Relaxed surfaces of GaZr6N4 (Cmcm)

Miller indices refer to the conventional cell with roughly a = 3.4 Å, b = 11.1 Å, c = 17.3 Å. A slab's termination, or an adsorbate's site, needn't be the most stable one. Unless it was free, the lattice is the bulk crystal's, which may come from another functional.

A (001) slab with N2Zr3 beyond the crystal's formula (Ga2N10Zr15), relaxed in r2SCAN:
27
Lattice="3.3407 0 0 1.6704 5.4978 0 0 0 34.9224" pbc="T T F"
Zr 1.67 2.513 7.727
N 3.341 3.918 8.221
Zr 1.67 5.351 8.852
N 1.67 1.482 9.53
Zr 3.341 2.974 10.369
N 1.67 4.476 10.927
Zr 1.67 0.419 11.459
Ga 3.341 1.769 13.177
Zr 1.67 3.894 13.164
Zr 1.67 0.409 14.909
N 1.67 4.461 15.393
Zr 3.341 3.042 16.09
N 1.67 1.529 16.805
Zr 0 0 17.461
N 3.341 3.969 18.117
Zr 1.67 2.456 18.832
N 3.341 1.037 19.53
Zr 3.341 5.089 20.013
Ga 1.67 3.729 21.745
Zr 3.341 1.604 21.759
Zr 3.341 5.079 23.464
N 3.341 1.021 23.996
Zr 1.67 2.523 24.553
N 3.341 4.015 25.392
Zr 3.341 0.147 26.07
N 1.67 1.58 26.702
Zr 3.341 2.985 27.196

A (001) slab with N6Zr8 beyond the crystal's formula (Ga4N22Zr32), relaxed in r2SCAN:
58
Lattice="3.3407 0 0 0 10.9956 0 0 0 37.2608" pbc="T T F"
Zr 0 5.857 7.571
N 1.67 4.454 8.033
Zr 0 3.062 8.842
Zr 1.67 8.424 8.79
N 1.67 1.565 9.377
N 0 7.005 9.394
Zr 0 0.138 9.974
Zr 1.67 5.536 10.108
N 0 3.961 10.74
N 1.67 9.504 10.658
Zr 1.67 2.467 11.537
Zr 0 8 11.46
N 0 0.987 12.046
N 1.67 6.556 12.182
Zr 0 5.085 12.638
Zr 1.67 10.561 12.595
Zr 0 1.573 14.321
Ga 0 9.241 14.339
Ga 1.67 3.701 14.354
Zr 1.67 7.125 14.352
Zr 0 5.097 16.068
Zr 1.67 10.578 16.083
N 0 1.028 16.558
N 1.67 6.527 16.574
Zr 1.67 2.452 17.238
Zr 0 7.955 17.26
N 0 3.972 17.967
N 1.67 9.466 17.986
Zr 0 0 18.63
Zr 1.67 5.498 18.63
N 1.67 1.53 19.275
N 0 7.023 19.294
Zr 0 3.04 20.001
Zr 1.67 8.544 20.023
N 1.67 4.469 20.687
N 0 9.968 20.703
Zr 1.67 0.417 21.178
Zr 0 5.899 21.193
Ga 0 1.755 22.922
Zr 1.67 3.871 22.909
Ga 1.67 7.294 22.907
Zr 0 9.423 22.94
Zr 0 5.91 24.623
Zr 1.67 0.435 24.666
N 1.67 4.439 25.079
N 0 10.009 25.215
Zr 1.67 8.528 25.724
Zr 0 2.995 25.801
N 0 7.034 26.52
N 1.67 1.491 26.603
Zr 1.67 5.46 27.153
Zr 0 10.858 27.287
N 0 3.991 27.867
N 1.67 9.431 27.884
Zr 0 7.933 28.419
Zr 1.67 2.571 28.471
N 1.67 6.542 29.227
Zr 0 5.139 29.689

A (001) slab with N2Zr4 beyond the crystal's formula (Ga4N18Zr28), relaxed in r2SCAN:
50
Lattice="3.3407 0 0 0 10.9956 0 0 0 34.9224" pbc="T T F"
Zr 0 2.846 7.763
N 1.67 1.482 8.246
Zr 1.67 5.411 8.922
Zr 0 0.007 9.024
N 1.67 9.525 9.5
N 0 3.949 9.556
Zr 0 8.102 10.25
Zr 1.67 2.497 10.379
N 1.67 6.526 10.868
N 0 0.985 10.974
Zr 0 5.131 11.425
Zr 1.67 10.572 11.535
Zr 1.67 7.086 13.137
Zr 0 1.625 13.181
Ga 1.67 3.756 13.167
Ga 0 9.177 13.205
Zr 0 5.093 14.911
Zr 1.67 10.587 14.913
N 0 1.035 15.395
N 1.67 6.533 15.386
Zr 1.67 2.456 16.09
Zr 0 7.951 16.084
N 0 3.971 16.801
N 1.67 9.461 16.803
Zr 0 0 17.461
Zr 1.67 5.498 17.461
N 1.67 1.534 18.119
N 0 7.025 18.121
Zr 0 3.045 18.838
Zr 1.67 8.539 18.833
N 1.67 4.462 19.536
N 0 9.96 19.527
Zr 1.67 0.409 20.01
Zr 0 5.902 20.011
Ga 0 1.819 21.717
Zr 0 9.371 21.742
Zr 1.67 3.909 21.786
Ga 1.67 7.24 21.755
Zr 1.67 0.424 23.387
Zr 0 5.865 23.497
N 0 10.011 23.948
N 1.67 4.47 24.055
Zr 1.67 8.498 24.543
Zr 0 2.894 24.672
N 1.67 1.471 25.423
N 0 7.046 25.366
Zr 0 10.988 25.899
Zr 1.67 5.585 26.001
N 1.67 9.514 26.676
Zr 0 8.15 27.16

A (001) slab with GaZr beyond the crystal's formula (Ga3N8Zr13), relaxed in r2SCAN:
24
Lattice="3.3407 0 0 1.6704 5.4978 0 0 0 32.1482" pbc="T T F"
Ga 1.67 3.856 7.282
Zr 3.341 1.654 7.673
Zr 3.341 5.033 9.181
N 3.341 1.012 9.752
Zr 1.67 2.453 10.436
N 3.341 3.963 11.122
Zr 1.67 5.491 11.769
N 1.67 1.504 12.45
Zr 3.341 3.025 13.175
N 1.67 4.463 13.85
Zr 1.67 0.393 14.346
Ga 3.341 1.756 16.074
Zr 1.67 3.878 16.074
Zr 1.67 0.393 17.802
N 1.67 4.463 18.298
Zr 3.341 3.025 18.974
N 1.67 1.504 19.699
Zr 1.67 5.491 20.379
N 3.341 3.963 21.026
Zr 1.67 2.453 21.712
N 3.341 1.012 22.396
Zr 3.341 5.033 22.967
Zr 3.341 1.654 24.475
Ga 1.67 3.856 24.866

A (001) slab with N4Zr5 beyond the crystal's formula (Ga2N12Zr17), relaxed in r2SCAN:
31
Lattice="3.3407 0 0 1.6704 5.4978 0 0 0 37.2608" pbc="T T F"
Zr 3.341 5.089 7.553
N 3.341 1.005 7.987
Zr 1.67 2.4 8.694
N 3.341 4.005 9.363
Zr 1.67 5.497 10.091
N 1.67 1.552 10.707
Zr 3.341 3.053 11.429
N 1.67 4.459 12.145
Zr 1.67 0.424 12.611
Ga 3.341 1.772 14.347
Zr 1.67 3.892 14.345
Zr 1.67 0.409 16.072
N 1.67 4.471 16.569
Zr 3.341 3.044 17.246
N 1.67 1.527 17.974
Zr 0 0 18.63
N 3.341 3.97 19.286
Zr 1.67 2.454 20.015
N 3.341 1.027 20.692
Zr 3.341 5.089 21.189
Zr 3.341 1.606 22.916
Ga 1.67 3.726 22.913
Zr 3.341 5.073 24.65
N 3.341 1.039 25.116
Zr 1.67 2.445 25.832
N 3.341 3.946 26.553
Zr 0 0.001 27.17
N 1.67 1.493 27.898
Zr 3.341 3.098 28.567
N 1.67 4.493 29.273
Zr 1.67 0.408 29.707

A (001) slab with Zr beyond the crystal's formula (Ga2N8Zr13), relaxed in r2SCAN:
23
Lattice="3.3407 0 0 1.6704 5.4978 0 0 0 32.1482" pbc="T T F"
Zr 3.341 0.157 7.655
N 1.67 1.528 8.116
Zr 3.341 2.964 8.921
N 1.67 4.487 9.528
Zr 1.67 0.367 10.105
Ga 3.341 1.784 11.793
Zr 1.67 3.884 11.771
Zr 1.67 0.408 13.523
N 1.67 4.465 14.007
Zr 3.341 3.044 14.694
N 1.67 1.527 15.417
Zr 0 0 16.074
N 3.341 3.971 16.731
Zr 1.67 2.454 17.454
N 3.341 1.032 18.141
Zr 3.341 5.09 18.625
Zr 3.341 1.614 20.378
Ga 1.67 3.714 20.355
Zr 3.341 5.131 22.043
N 3.341 1.01 22.62
Zr 1.67 2.534 23.227
N 3.341 3.97 24.033
Zr 1.67 5.341 24.494
